Relaxed structures from a DFT study of an adlayer of atomic O on Rh(111)

They can include metastable forms and reference structures, such as a clean host or a free molecule. Learned potentials proposed many of the starting structures, and made any amorphous part.

A slab (ORh64), relaxed in rev-vdW-DF2 with the first 32 atoms held:
65
Lattice="10.7803 0 0 -5.3901 9.336 0 0 0 22.5" pbc="T T F"
Rh 0 1.556 6
Rh 2.695 1.556 6
Rh 5.39 1.556 6
Rh 8.085 1.556 6
Rh -1.347 3.89 6
Rh 1.347 3.89 6
Rh 4.043 3.89 6
Rh 6.738 3.89 6
Rh -2.695 6.224 6
Rh 0 6.224 6
Rh 2.695 6.224 6
Rh 5.39 6.224 6
Rh -4.043 8.558 6
Rh -1.348 8.558 6
Rh 1.348 8.558 6
Rh 4.043 8.558 6
Rh 1.347 0.778 8.2
Rh 4.043 0.778 8.2
Rh 6.738 0.778 8.2
Rh 9.433 0.778 8.2
Rh 0 3.112 8.2
Rh 2.695 3.112 8.2
Rh 5.39 3.112 8.2
Rh 8.085 3.112 8.2
Rh -1.347 5.446 8.2
Rh 1.347 5.446 8.2
Rh 4.043 5.446 8.2
Rh 6.738 5.446 8.2
Rh -2.695 7.78 8.2
Rh 0 7.78 8.2
Rh 2.695 7.78 8.2
Rh 5.39 7.78 8.2
Rh 9.427 2.337 10.339
Rh -0.007 0.011 10.372
Rh 2.69 0.002 10.361
Rh 5.387 0.003 10.363
Rh 8.088 0.01 10.38
Rh 1.334 2.333 10.372
Rh 4.038 2.334 10.369
Rh 6.744 2.334 10.375
Rh -0.008 4.66 10.38
Rh 2.687 4.668 10.356
Rh 5.391 4.667 10.355
Rh 8.088 4.661 10.375
Rh -1.352 7.003 10.363
Rh 1.338 7.006 10.366
Rh 4.038 7.007 10.356
Rh 6.734 7.005 10.37
Rh 2.687 1.557 12.534
Rh 5.387 1.554 12.533
Rh 1.381 3.912 12.525
Rh 4.034 3.892 12.525
Rh 6.686 3.919 12.525
Rh -2.695 6.227 12.533
Rh -0.014 6.227 12.532
Rh 2.688 6.227 12.523
Rh 5.383 6.229 12.526
Rh 4.039 8.516 12.525
Rh -4.048 8.564 12.534
Rh -1.356 8.562 12.53
Rh 1.337 8.567 12.532
Rh 0.033 1.535 12.612
Rh 8.044 1.542 12.617
Rh -1.357 3.931 12.616
O -1.346 2.333 13.791

A slab (ORh64), relaxed in rev-vdW-DF2 with the first 32 atoms held:
65
Lattice="10.7803 0 0 -5.3901 9.336 0 0 0 22.5" pbc="T T F"
Rh 0 1.556 6
Rh 2.695 1.556 6
Rh 5.39 1.556 6
Rh 8.085 1.556 6
Rh -1.347 3.89 6
Rh 1.347 3.89 6
Rh 4.043 3.89 6
Rh 6.738 3.89 6
Rh -2.695 6.224 6
Rh 0 6.224 6
Rh 2.695 6.224 6
Rh 5.39 6.224 6
Rh -4.043 8.558 6
Rh -1.348 8.558 6
Rh 1.348 8.558 6
Rh 4.043 8.558 6
Rh 1.347 0.778 8.2
Rh 4.043 0.778 8.2
Rh 6.738 0.778 8.2
Rh 9.433 0.778 8.2
Rh 0 3.112 8.2
Rh 2.695 3.112 8.2
Rh 5.39 3.112 8.2
Rh 8.085 3.112 8.2
Rh -1.347 5.446 8.2
Rh 1.347 5.446 8.2
Rh 4.043 5.446 8.2
Rh 6.738 5.446 8.2
Rh -2.695 7.78 8.2
Rh 0 7.78 8.2
Rh 2.695 7.78 8.2
Rh 5.39 7.78 8.2
Rh 2.692 0.001 10.363
Rh 5.385 0.001 10.365
Rh 8.083 0.002 10.363
Rh 10.774 0.001 10.366
Rh -1.352 2.349 10.382
Rh 1.34 2.338 10.364
Rh 4.037 2.337 10.362
Rh 6.735 2.338 10.365
Rh -2.697 4.672 10.361
Rh -0.005 4.671 10.359
Rh 2.688 4.673 10.364
Rh 5.387 4.67 10.363
Rh -4.037 6.999 10.38
Rh -1.353 7.002 10.361
Rh 1.332 6.998 10.382
Rh 4.038 7.007 10.366
Rh -0.011 1.568 12.531
Rh 2.684 1.557 12.529
Rh 5.393 1.555 12.53
Rh 8.084 1.568 12.528
Rh 1.389 3.866 12.531
Rh 4.037 3.899 12.529
Rh 6.684 3.871 12.53
Rh 2.679 6.228 12.531
Rh 5.391 6.227 12.531
Rh -4.045 8.556 12.531
Rh -1.358 8.614 12.529
Rh 1.337 8.553 12.528
Rh 4.036 8.562 12.534
Rh -1.348 3.871 12.615
Rh -2.73 6.244 12.62
Rh 0.016 6.234 12.615
O -1.367 5.458 13.826

A slab (O14Rh64), relaxed in rev-vdW-DF2 with the first 32 atoms held:
78
Lattice="10.7803 0 0 -5.3901 9.336 0 0 0 22.5" pbc="T T F"
Rh 0 1.556 6
Rh 2.695 1.556 6
Rh 5.39 1.556 6
Rh 8.085 1.556 6
Rh -1.347 3.89 6
Rh 1.347 3.89 6
Rh 4.043 3.89 6
Rh 6.738 3.89 6
Rh -2.695 6.224 6
Rh 0 6.224 6
Rh 2.695 6.224 6
Rh 5.39 6.224 6
Rh -4.043 8.558 6
Rh -1.348 8.558 6
Rh 1.348 8.558 6
Rh 4.043 8.558 6
Rh 1.347 0.778 8.2
Rh 4.043 0.778 8.2
Rh 6.738 0.778 8.2
Rh 9.433 0.778 8.2
Rh 0 3.112 8.2
Rh 2.695 3.112 8.2
Rh 5.39 3.112 8.2
Rh 8.085 3.112 8.2
Rh -1.347 5.446 8.2
Rh 1.347 5.446 8.2
Rh 4.043 5.446 8.2
Rh 6.738 5.446 8.2
Rh -2.695 7.78 8.2
Rh 0 7.78 8.2
Rh 2.695 7.78 8.2
Rh 5.39 7.78 8.2
Rh -5.388 9.335 10.335
Rh 2.696 0.001 10.377
Rh 8.087 -0.001 10.376
Rh -1.346 2.332 10.376
Rh 1.35 2.332 10.378
Rh 4.05 2.34 10.364
Rh 6.733 2.337 10.364
Rh -2.693 4.667 10.389
Rh 0.001 4.669 10.38
Rh 2.694 4.668 10.387
Rh 5.389 4.658 10.364
Rh -1.345 7 10.38
Rh 1.347 7 10.38
Rh 4.045 7 10.378
Rh 6.737 7 10.377
Rh 0.002 9.334 10.389
Rh -0.005 1.478 12.595
Rh 2.664 1.547 12.573
Rh 8.103 1.546 12.575
Rh 5.382 6.255 12.573
Rh -4.125 8.606 12.593
Rh 4.108 8.601 12.595
Rh -1.343 3.861 12.705
Rh 1.33 3.861 12.709
Rh -0.009 6.229 12.697
Rh -2.73 6.256 12.71
Rh 2.711 6.253 12.709
Rh -1.393 8.572 12.709
Rh 1.375 8.568 12.705
Rh 5.383 1.549 12.769
Rh 4.026 3.899 12.771
Rh 6.74 3.899 12.769
O 10.768 0.007 13.944
O 3.93 0.79 13.868
O 6.836 0.786 13.864
O -0.007 2.975 13.852
O 2.642 3.022 13.867
O 8.127 3.022 13.865
O 5.384 3.115 13.92
O -1.367 5.444 13.864
O 1.35 5.444 13.866
O 4.094 5.537 13.867
O 6.671 5.537 13.868
O -0.008 7.798 13.864
O -2.829 7.857 13.852
O 2.81 7.854 13.852

A slab (O14Rh64), relaxed in rev-vdW-DF2 with the first 32 atoms held:
78
Lattice="10.7803 0 0 -5.3901 9.336 0 0 0 22.5" pbc="T T F"
Rh 0 1.556 6
Rh 2.695 1.556 6
Rh 5.39 1.556 6
Rh 8.085 1.556 6
Rh -1.347 3.89 6
Rh 1.347 3.89 6
Rh 4.043 3.89 6
Rh 6.738 3.89 6
Rh -2.695 6.224 6
Rh 0 6.224 6
Rh 2.695 6.224 6
Rh 5.39 6.224 6
Rh -4.043 8.558 6
Rh -1.348 8.558 6
Rh 1.348 8.558 6
Rh 4.043 8.558 6
Rh 1.347 0.778 8.2
Rh 4.043 0.778 8.2
Rh 6.738 0.778 8.2
Rh 9.433 0.778 8.2
Rh 0 3.112 8.2
Rh 2.695 3.112 8.2
Rh 5.39 3.112 8.2
Rh 8.085 3.112 8.2
Rh -1.347 5.446 8.2
Rh 1.347 5.446 8.2
Rh 4.043 5.446 8.2
Rh 6.738 5.446 8.2
Rh -2.695 7.78 8.2
Rh 0 7.78 8.2
Rh 2.695 7.78 8.2
Rh 5.39 7.78 8.2
Rh 0.011 0.007 10.362
Rh 2.704 0.001 10.381
Rh 5.378 0.007 10.357
Rh -1.345 2.334 10.387
Rh 1.339 2.339 10.373
Rh 4.046 2.326 10.381
Rh 6.749 2.34 10.361
Rh -2.694 4.668 10.388
Rh 0.001 4.666 10.387
Rh 2.695 4.655 10.362
Rh 5.392 4.666 10.376
Rh -4.04 7.002 10.376
Rh -1.347 6.989 10.361
Rh 1.357 7.002 10.372
Rh 4.039 7.004 10.374
Rh 2.7 9.328 10.372
Rh 2.738 1.532 12.607
Rh 5.345 1.512 12.603
Rh 2.684 6.288 12.59
Rh 1.369 8.546 12.575
Rh 3.982 8.535 12.59
Rh -1.332 8.619 12.602
Rh -0.001 1.54 12.75
Rh 8.059 1.539 12.704
Rh -1.352 3.893 12.714
Rh 1.361 3.899 12.75
Rh 4.028 3.895 12.701
Rh 6.714 3.875 12.718
Rh 5.368 6.237 12.678
Rh -2.694 6.252 12.718
Rh 0.002 6.256 12.704
Rh -4.054 8.569 12.701
O 6.677 0.712 13.839
O 3.982 5.506 13.843
O 5.308 7.803 13.843
O 0.027 7.866 13.839
O 9.38 0.68 13.869
O 1.431 0.786 13.868
O 2.73 3.036 13.868
O 5.352 3.023 13.859
O -0.01 3.118 13.902
O 8.071 3.093 13.875
O -1.338 5.468 13.875
O 1.406 5.541 13.869
O 6.704 5.466 13.871
O -2.636 7.858 13.859

A slab (O14Rh64), relaxed in rev-vdW-DF2 with the first 32 atoms held:
78
Lattice="10.7803 0 0 -5.3901 9.336 0 0 0 22.5" pbc="T T F"
Rh 0 1.556 6
Rh 2.695 1.556 6
Rh 5.39 1.556 6
Rh 8.085 1.556 6
Rh -1.347 3.89 6
Rh 1.347 3.89 6
Rh 4.043 3.89 6
Rh 6.738 3.89 6
Rh -2.695 6.224 6
Rh 0 6.224 6
Rh 2.695 6.224 6
Rh 5.39 6.224 6
Rh -4.043 8.558 6
Rh -1.348 8.558 6
Rh 1.348 8.558 6
Rh 4.043 8.558 6
Rh 1.347 0.778 8.2
Rh 4.043 0.778 8.2
Rh 6.738 0.778 8.2
Rh 9.433 0.778 8.2
Rh 0 3.112 8.2
Rh 2.695 3.112 8.2
Rh 5.39 3.112 8.2
Rh 8.085 3.112 8.2
Rh -1.347 5.446 8.2
Rh 1.347 5.446 8.2
Rh 4.043 5.446 8.2
Rh 6.738 5.446 8.2
Rh -2.695 7.78 8.2
Rh 0 7.78 8.2
Rh 2.695 7.78 8.2
Rh 5.39 7.78 8.2
Rh 0.005 0 10.355
Rh 2.694 0.003 10.373
Rh 5.393 0.001 10.369
Rh 8.094 0.001 10.37
Rh 1.362 2.333 10.36
Rh 4.054 2.345 10.368
Rh 6.729 2.344 10.369
Rh 9.423 2.332 10.359
Rh -2.692 4.668 10.388
Rh 0.002 4.666 10.376
Rh 2.694 4.669 10.391
Rh 5.391 4.672 10.404
Rh -1.345 7.002 10.375
Rh 1.35 7.002 10.375
Rh 4.043 6.99 10.366
Rh 6.739 6.99 10.365
Rh -0.006 1.515 12.514
Rh 2.65 1.533 12.592
Rh 8.119 1.532 12.592
Rh -4.085 8.651 12.585
Rh 4.069 8.65 12.586
Rh 5.383 1.566 12.735
Rh -1.338 3.849 12.703
Rh 1.326 3.848 12.711
Rh 4.023 3.896 12.749
Rh 6.743 3.895 12.743
Rh -2.717 6.247 12.721
Rh -0.007 6.223 12.683
Rh 2.703 6.246 12.723
Rh -1.37 8.581 12.669
Rh 1.354 8.578 12.667
Rh 5.383 6.3 12.778
O -0.007 7.802 13.838
O -2.778 7.88 13.83
O 2.763 7.88 13.83
O 3.952 0.787 13.858
O 6.817 0.785 13.855
O -0.007 2.912 13.857
O 2.647 3.019 13.868
O 8.123 3.02 13.863
O 5.386 3.115 13.899
O -1.342 5.435 13.866
O 1.328 5.436 13.868
O 4.024 5.475 13.916
O 6.744 5.473 13.913
O 5.383 7.985 13.883

A slab (O16Rh64), relaxed in rev-vdW-DF2 with the first 32 atoms held:
80
Lattice="10.7803 0 0 -5.3901 9.336 0 0 0 22.5" pbc="T T F"
Rh 0 1.556 6
Rh 2.695 1.556 6
Rh 5.39 1.556 6
Rh 8.085 1.556 6
Rh -1.347 3.89 6
Rh 1.347 3.89 6
Rh 4.043 3.89 6
Rh 6.738 3.89 6
Rh -2.695 6.224 6
Rh 0 6.224 6
Rh 2.695 6.224 6
Rh 5.39 6.224 6
Rh -4.043 8.558 6
Rh -1.348 8.558 6
Rh 1.348 8.558 6
Rh 4.043 8.558 6
Rh 1.347 0.778 8.2
Rh 4.043 0.778 8.2
Rh 6.738 0.778 8.2
Rh 9.433 0.778 8.2
Rh 0 3.112 8.2
Rh 2.695 3.112 8.2
Rh 5.39 3.112 8.2
Rh 8.085 3.112 8.2
Rh -1.347 5.446 8.2
Rh 1.347 5.446 8.2
Rh 4.043 5.446 8.2
Rh 6.738 5.446 8.2
Rh -2.695 7.78 8.2
Rh 0 7.78 8.2
Rh 2.695 7.78 8.2
Rh 5.39 7.78 8.2
Rh -1.344 2.332 10.37
Rh 1.351 2.332 10.37
Rh 4.046 2.332 10.37
Rh 6.741 2.332 10.37
Rh -2.692 4.666 10.37
Rh 0.003 4.666 10.37
Rh 2.698 4.666 10.37
Rh 5.394 4.666 10.37
Rh -4.039 7 10.37
Rh -1.344 7 10.37
Rh 1.351 7 10.37
Rh 4.046 7 10.37
Rh -5.387 9.334 10.37
Rh -2.692 9.334 10.37
Rh 0.003 9.334 10.37
Rh 2.698 9.334 10.37
Rh -0.004 1.557 12.683
Rh 2.691 1.558 12.684
Rh 5.387 1.557 12.683
Rh 8.082 1.558 12.683
Rh -1.352 3.892 12.684
Rh 1.344 3.892 12.684
Rh 4.038 3.892 12.683
Rh 6.734 3.892 12.684
Rh -2.7 6.227 12.683
Rh -0.003 6.226 12.683
Rh 2.691 6.226 12.683
Rh 5.386 6.225 12.684
Rh -4.046 8.56 12.683
Rh -1.351 8.559 12.683
Rh 1.345 8.561 12.683
Rh 4.039 8.559 12.683
O 1.345 0.78 13.857
O 4.04 0.779 13.856
O 6.735 0.78 13.857
O 9.43 0.779 13.856
O -0.003 3.113 13.856
O 2.692 3.113 13.857
O 5.387 3.113 13.856
O 8.082 3.113 13.857
O -1.351 5.448 13.856
O 1.344 5.447 13.857
O 4.039 5.447 13.856
O 6.735 5.447 13.857
O -2.698 7.782 13.857
O -0.002 7.782 13.856
O 2.692 7.781 13.857
O 5.388 7.781 13.856

A slab (O16Rh64), relaxed in rev-vdW-DF2 with the first 32 atoms held:
80
Lattice="10.7803 0 0 -5.3901 9.336 0 0 0 22.5" pbc="T T F"
Rh 0 1.556 6
Rh 2.695 1.556 6
Rh 5.39 1.556 6
Rh 8.085 1.556 6
Rh -1.347 3.89 6
Rh 1.347 3.89 6
Rh 4.043 3.89 6
Rh 6.738 3.89 6
Rh -2.695 6.224 6
Rh 0 6.224 6
Rh 2.695 6.224 6
Rh 5.39 6.224 6
Rh -4.043 8.558 6
Rh -1.348 8.558 6
Rh 1.348 8.558 6
Rh 4.043 8.558 6
Rh 1.347 0.778 8.2
Rh 4.043 0.778 8.2
Rh 6.738 0.778 8.2
Rh 9.433 0.778 8.2
Rh 0 3.112 8.2
Rh 2.695 3.112 8.2
Rh 5.39 3.112 8.2
Rh 8.085 3.112 8.2
Rh -1.347 5.446 8.2
Rh 1.347 5.446 8.2
Rh 4.043 5.446 8.2
Rh 6.738 5.446 8.2
Rh -2.695 7.78 8.2
Rh 0 7.78 8.2
Rh 2.695 7.78 8.2
Rh 5.39 7.78 8.2
Rh -1.347 2.333 10.359
Rh 1.348 2.333 10.359
Rh 4.043 2.333 10.359
Rh 6.738 2.333 10.359
Rh -2.695 4.667 10.359
Rh 0 4.667 10.359
Rh 2.695 4.667 10.359
Rh 5.39 4.667 10.359
Rh -4.042 7.001 10.359
Rh -1.347 7.001 10.359
Rh 1.348 7.001 10.359
Rh 4.043 7.001 10.359
Rh -5.39 9.335 10.359
Rh -2.695 9.335 10.359
Rh 0 9.335 10.359
Rh 2.695 9.335 10.359
Rh 0.02 1.545 12.709
Rh 2.715 1.545 12.709
Rh 5.41 1.545 12.709
Rh 8.105 1.545 12.708
Rh -1.327 3.879 12.709
Rh 1.368 3.879 12.709
Rh 4.062 3.879 12.709
Rh 6.758 3.879 12.708
Rh -2.675 6.213 12.708
Rh 0.02 6.213 12.709
Rh 2.715 6.213 12.708
Rh 5.41 6.213 12.708
Rh -4.022 8.547 12.708
Rh -1.328 8.547 12.709
Rh 1.367 8.547 12.708
Rh 4.063 8.547 12.708
O -1.327 2.322 13.865
O 1.368 2.322 13.866
O 4.064 2.322 13.865
O 6.759 2.322 13.865
O -2.675 4.657 13.865
O 0.021 4.657 13.865
O 2.716 4.657 13.865
O 5.411 4.657 13.864
O -4.022 6.99 13.864
O -1.327 6.99 13.865
O 1.369 6.991 13.864
O 4.064 6.99 13.864
O -5.369 9.325 13.864
O -2.674 9.325 13.865
O 0.021 9.325 13.865
O 2.716 9.325 13.864
